Relaxed surfaces of Li6TaNbTe8 (P-4m2)

Miller indices refer to the conventional cell with roughly a = 9.3 Å, c = 6.6 Å. A slab's termination, or an adsorbate's site, needn't be the most stable one. Unless it was free, the lattice is the bulk crystal's, which may come from another functional.

A (001) slab (12 Li, 2 Nb, 2 Ta and 16 Te atoms), relaxed in r2SCAN with the first 10 atoms held:
32
Lattice="9.3867 0 0 0 9.3867 0 0 0 28.1748" pbc="T T F"
Te 0 2.145 12.285
Te 4.693 2.552 12.283
Te 4.693 6.834 12.283
Te 0 7.242 12.285
Li 0 0 14.087
Li 4.693 4.693 14.087
Te 2.145 0 15.89
Te 7.242 0 15.89
Te 2.552 4.693 15.892
Te 6.834 4.693 15.892
Li 4.693 4.693 7.676
Te 2.128 0 9.228
Te 7.259 0 9.228
Te 2.545 4.693 9.265
Te 6.841 4.693 9.265
Nb 0 0 10.735
Li 2.335 2.286 10.779
Li 7.052 2.286 10.779
Ta 4.693 4.693 10.795
Li 2.335 7.101 10.779
Li 7.052 7.101 10.779
Nb 0 0 17.378
Li 2.412 2.359 17.401
Li 6.975 2.359 17.401
Ta 4.693 4.693 17.438
Li 2.412 7.027 17.401
Li 6.975 7.027 17.401
Te 0 2.152 18.913
Te 4.693 2.571 18.945
Te 4.693 6.816 18.945
Te 0 7.234 18.913
Li 0 0 20.5

A (110) slab (12 Li, 2 Nb, 2 Ta and 16 Te atoms), relaxed in r2SCAN:
32
Lattice="6.6374 0 0 0 13.2748 0 0 0 28.1771" pbc="T T F"
Li 3.319 0 7.859
Te 1.839 5.1 9.072
Te 4.799 8.175 9.072
Te 4.855 1.506 9.444
Te 1.783 11.768 9.444
Li 0 6.637 10.534
Ta 3.319 6.637 10.557
Li 3.161 3.396 10.791
Li 3.476 9.878 10.791
Li 0 0 11.01
Nb 3.319 0 10.984
Te 4.857 5.14 12.096
Te 1.78 8.135 12.096
Te 1.825 1.531 12.481
Te 4.813 11.743 12.481
Li 3.319 6.637 13.838
Li 3.319 0 14.339
Te 1.825 5.106 15.696
Te 4.813 8.169 15.696
Te 4.857 1.497 16.081
Te 1.78 11.778 16.081
Li 0 6.637 17.167
Nb 3.319 6.637 17.193
Li 3.161 3.241 17.386
Li 3.476 10.034 17.386
Li 0 0 17.643
Ta 3.319 0 17.62
Te 4.855 5.131 18.734
Te 1.783 8.144 18.734
Te 1.839 1.538 19.105
Te 4.799 11.737 19.105
Li 3.319 6.637 20.318

A (001) slab (12 Li, 2 Nb, 2 Ta and 16 Te atoms), relaxed in r2SCAN with the first 16 atoms held:
32
Lattice="9.3867 0 0 0 9.3867 0 0 0 26.3726" pbc="T T F"
Te 0 2.145 10.483
Te 4.693 2.552 10.48
Te 4.693 6.834 10.48
Te 0 7.242 10.483
Li 0 0 12.285
Li 4.693 4.693 12.285
Te 2.145 0 14.087
Te 7.242 0 14.087
Te 2.552 4.693 14.09
Te 6.834 4.693 14.09
Nb 0 0 15.604
Li 2.347 2.347 15.604
Li 7.039 2.347 15.604
Ta 4.693 4.693 15.604
Li 2.347 7.039 15.604
Li 7.039 7.039 15.604
Te 2.108 0 7.434
Te 7.278 0 7.434
Te 2.591 4.693 7.435
Te 6.796 4.693 7.435
Nb 0 0 8.943
Li 2.345 2.348 8.944
Li 7.042 2.348 8.944
Ta 4.693 4.693 8.946
Li 2.345 7.038 8.944
Li 7.042 7.038 8.944
Te 0 2.181 17.17
Te 4.693 2.528 17.154
Te 4.693 6.859 17.154
Te 0 7.206 17.17
Li 0 0 18.643
Li 4.693 4.693 18.661

A (100) slab (12 Li, 2 Nb, 2 Ta and 16 Te atoms), relaxed in r2SCAN with the first 20 atoms held:
32
Lattice="6.6374 0 0 0 9.3867 0 0 0 33.6734" pbc="T T F"
Te 1.805 4.693 11.937
Li 3.319 2.347 12.142
Li 3.319 7.039 12.142
Te 1.802 0 12.345
Li 0 0 14.489
Nb 3.319 0 14.489
Te 4.835 2.145 14.489
Te 4.835 7.242 14.489
Te 1.802 0 16.634
Li 3.319 2.347 16.837
Li 3.319 7.039 16.837
Te 1.805 4.693 17.042
Te 4.833 2.552 19.183
Li 0 4.693 19.183
Ta 3.319 4.693 19.183
Te 4.833 6.834 19.183
Te 1.805 4.693 21.323
Li 3.319 2.347 21.528
Li 3.319 7.039 21.528
Te 1.802 0 21.731
Te 1.771 4.519 7.663
Li 2.883 2.108 8.058
Te 4.747 6.825 9.708
Te 4.852 2.523 9.834
Ta 3.303 4.679 9.777
Li 6.62 4.722 9.813
Te 4.845 7.205 23.845
Li 6.618 0.01 23.854
Nb 3.301 9.374 23.897
Te 4.755 2.13 23.96
Li 2.877 6.807 25.626
Te 1.762 9.219 26.013

A (111) slab (18 Li, 3 Nb, 3 Ta and 24 Te atoms), relaxed in r2SCAN with the first 24 atoms held:
48
Lattice="11.4963 0 0 3.8321 10.8388 0 0 0 28.9808" pbc="T T F"
Te 4.874 5.301 11.938
Te 12.537 10.722 11.941
Li 0.001 0 12.144
Li 3.832 2.71 12.143
Li 7.664 5.419 12.143
Li 11.496 8.129 12.143
Te 1.042 2.591 12.349
Te 8.705 8.012 12.345
Ta 1.916 1.355 14.49
Te 4.538 1.355 14.49
Li 11.497 4.064 14.49
Te 8.705 4.298 14.49
Nb 9.58 6.774 14.49
Te 12.207 6.774 14.49
Li 7.664 9.485 14.49
Te 4.874 9.722 14.49
Te 1.042 2.591 16.631
Te 8.705 8.012 16.635
Li 0 0 16.837
Li 3.831 2.709 16.836
Li 7.664 5.419 16.837
Li 11.497 8.13 16.838
Te 4.873 5.303 17.039
Te 12.538 10.72 17.042
Te 8.819 0.01 7.661
Te 4.991 5.427 7.663
Li 11.435 0.483 8.041
Li 7.603 5.905 8.048
Te 4.831 1.667 9.711
Te 12.498 7.08 9.715
Li 7.629 1.354 9.817
Ta 5.748 4.085 9.777
Te 8.404 4.066 9.833
Li 3.809 6.778 9.816
Te 4.577 9.49 9.831
Nb 13.412 9.504 9.777
Te 8.411 4.069 19.145
Te 4.571 9.487 19.148
Li 7.639 1.358 19.164
Nb 5.749 4.084 19.203
Li 3.797 6.774 19.163
Ta 13.412 9.504 19.202
Te 4.833 1.662 19.266
Te 12.496 7.085 19.267
Li 11.43 0.488 20.931
Li 7.606 5.915 20.923
Te 8.82 0.005 21.317
Te 4.992 5.433 21.318
